Relaxed surfaces of SrLa4Al4TiO15 (Pmma)

Miller indices refer to the conventional cell with roughly a = 5.4 Å, b = 3.8 Å, c = 27.1 Å. A slab's termination, or an adsorbate's site, needn't be the most stable one. Unless it was free, the lattice is the bulk crystal's, which may come from another functional.

A (001) slab (8 Al, 8 La, 30 O, 2 Sr and 2 Ti atoms), relaxed in r2SCAN:
50
Lattice="3.819 0 0 0 5.3806 0 0 0 42.597" pbc="T T F"
O 1.909 2.357 8.148
O 0 4.168 9.058
Ti 1.909 3.759 9.178
Sr 0 1.256 9.288
O 1.909 0.054 10.552
O 1.909 2.788 10.736
Al 1.909 1.332 11.954
O 0 1.364 11.992
La 0 4.098 11.975
O 1.909 5.335 13.239
O 1.909 2.652 13.345
La 0 1.381 14.619
O 0 4.061 14.616
Al 1.909 4.051 14.63
O 1.909 0.062 15.919
O 1.909 2.756 16.002
O 0 1.371 17.299
Al 1.909 1.372 17.294
La 0 4.064 17.298
O 1.909 5.373 18.594
O 1.909 2.683 18.665
La 0 1.373 19.963
O 0 4.063 19.963
Al 1.909 4.062 19.965
O 1.909 0.059 21.265
O 1.909 2.75 21.332
O 0 1.373 22.634
Al 1.909 1.372 22.632
La 0 4.063 22.634
O 1.909 5.374 23.932
O 1.909 2.683 24.003
La 0 1.374 25.299
O 0 4.061 25.298
Al 1.909 4.062 25.303
O 1.909 0.066 26.595
O 1.909 2.752 26.678
O 0 1.37 27.981
Al 1.909 1.361 27.968
La 0 4.071 27.978
O 1.909 5.342 29.252
O 1.909 2.644 29.358
La 0 1.408 30.622
Al 1.909 4.022 30.643
O 0 4.054 30.605
O 1.909 0.097 31.861
O 1.909 2.745 32.045
Sr 0 3.946 33.309
Ti 1.909 1.069 33.419
O 0 1.478 33.539
O 1.909 5.047 34.449

A (011) slab (24 Al, 24 La, 90 O, 6 Sr and 6 Ti atoms), relaxed in r2SCAN with the first 58 atoms held:
150
Lattice="5.3806 0 0 0 27.2262 0 0 0 26.9837" pbc="T T F"
Al 4.035 12.292 11.414
O 1.345 25.795 11.398
Sr 4.035 25.811 11.401
O 0 13.613 11.601
O 2.69 13.613 11.601
Sr 1.345 1.415 11.802
O 4.035 1.431 11.804
Al 1.345 14.934 11.788
O 0.001 16.256 11.976
O 2.69 16.256 11.976
O 1.345 4.138 12.187
La 4.035 4.123 12.185
Al 4.035 17.577 12.163
O 0 18.899 12.35
O 2.691 18.899 12.35
Al 1.345 20.214 12.536
La 1.345 6.732 12.555
O 4.035 6.738 12.556
O 0.008 21.543 12.725
O 2.682 21.543 12.725
O 1.345 9.386 12.931
La 4.035 9.385 12.931
Al 4.035 22.862 12.912
O 0.003 24.178 13.098
O 2.687 24.178 13.098
La 1.345 12.023 13.305
O 4.035 12.024 13.305
Ti 1.345 25.568 13.295
O 0 26.958 13.492
O 2.69 26.958 13.492
Ti 4.035 1.122 13.689
O 1.345 14.667 13.679
La 4.035 14.667 13.679
O 2.693 2.512 13.886
O 5.378 2.512 13.886
Al 1.345 3.828 14.072
La 1.345 17.306 14.053
O 4.035 17.304 14.053
O 2.698 5.148 14.259
O 5.373 5.148 14.259
Al 4.035 6.477 14.447
O 1.345 19.953 14.428
La 4.035 19.958 14.429
O 0 7.792 14.634
O 2.69 7.792 14.634
Al 1.345 9.113 14.821
La 1.345 22.568 14.798
O 4.035 22.552 14.796
O 2.691 10.435 15.008
O 5.38 10.435 15.008
Al 4.035 11.757 15.195
O 1.345 25.259 15.18
Sr 4.035 25.276 15.182
O 0 13.077 15.382
O 2.69 13.077 15.382
Sr 1.345 0.879 15.583
O 4.035 0.896 15.585
Al 1.345 14.398 15.57
O 1.344 14.018 7.659
O 4.036 2.307 7.953
Sr 1.346 2.079 8.164
Al 1.345 15.682 8.15
O 1.348 4.82 8.338
O 2.758 16.713 8.284
O 5.313 16.714 8.284
Al 4.035 18.108 8.507
La 4.035 4.587 8.6
O 4.022 7.319 8.714
O 0.006 19.393 8.674
O 2.684 19.393 8.674
Al 1.345 20.73 8.86
La 1.353 7.253 8.95
O 0.011 22.07 9.044
O 2.679 22.07 9.044
O 1.358 9.889 9.082
La 4.029 9.982 9.347
Al 4.035 23.322 9.257
O 2.715 24.749 9.301
O 5.356 24.749 9.301
La 1.346 12.694 9.418
O 0.065 0.344 9.535
O 2.627 0.344 9.536
O 4.033 12.413 9.475
Ti 1.345 25.918 9.552
Ti 4.036 1.535 9.708
O 1.345 15.183 9.937
La 4.036 15.313 9.954
O 2.697 3.125 10.079
O 5.376 3.125 10.079
La 1.345 17.948 10.221
Al 1.346 4.365 10.316
O 4.035 17.795 10.321
O 0.004 5.733 10.468
O 2.685 5.731 10.473
La 4.035 20.499 10.518
Al 4.035 7.034 10.666
O 1.345 20.483 10.69
O 0.003 8.338 10.826
O 2.686 8.335 10.835
Al 1.345 9.683 11.039
La 1.345 23.026 10.955
O 4.035 23.155 11.06
O 2.715 10.927 11.247
O 5.36 10.929 11.242
O 0.024 15.763 15.737
O 2.67 15.761 15.742
O 1.345 3.535 15.924
Al 4.036 17.008 15.944
La 4.035 3.664 16.029
O 5.377 18.356 16.149
O 2.693 18.353 16.158
O 4.035 6.208 16.293
Al 1.345 19.656 16.318
La 1.345 6.191 16.465
O 2.694 20.957 16.515
O 5.375 20.959 16.511
O 1.345 8.895 16.662
Al 4.036 22.325 16.667
La 4.035 8.742 16.763
O 0.007 23.565 16.904
O 2.686 23.565 16.905
La 1.345 11.377 17.029
O 4.035 11.508 17.046
Ti 1.345 25.156 17.276
Ti 4.035 0.772 17.432
O 2.755 26.346 17.449
O 5.317 26.346 17.448
O 1.343 14.277 17.508
La 4.036 13.997 17.566
La 1.339 16.708 17.637
O 0.025 1.942 17.683
O 2.665 1.942 17.682
Al 1.345 3.369 17.726
O 2.701 4.62 17.94
O 5.37 4.62 17.94
O 4.049 16.801 17.901
La 4.043 19.437 18.033
Al 4.035 5.961 18.124
O 2.697 7.298 18.31
O 5.374 7.298 18.31
O 1.331 19.372 18.27
La 1.345 22.103 18.383
Al 1.345 8.583 18.476
O 4.039 21.87 18.646
O 0.067 9.977 18.7
O 2.623 9.977 18.7
Al 4.035 11.009 18.833
Sr 4.036 24.612 18.819
O 1.345 24.384 19.031
O 4.035 12.672 19.324
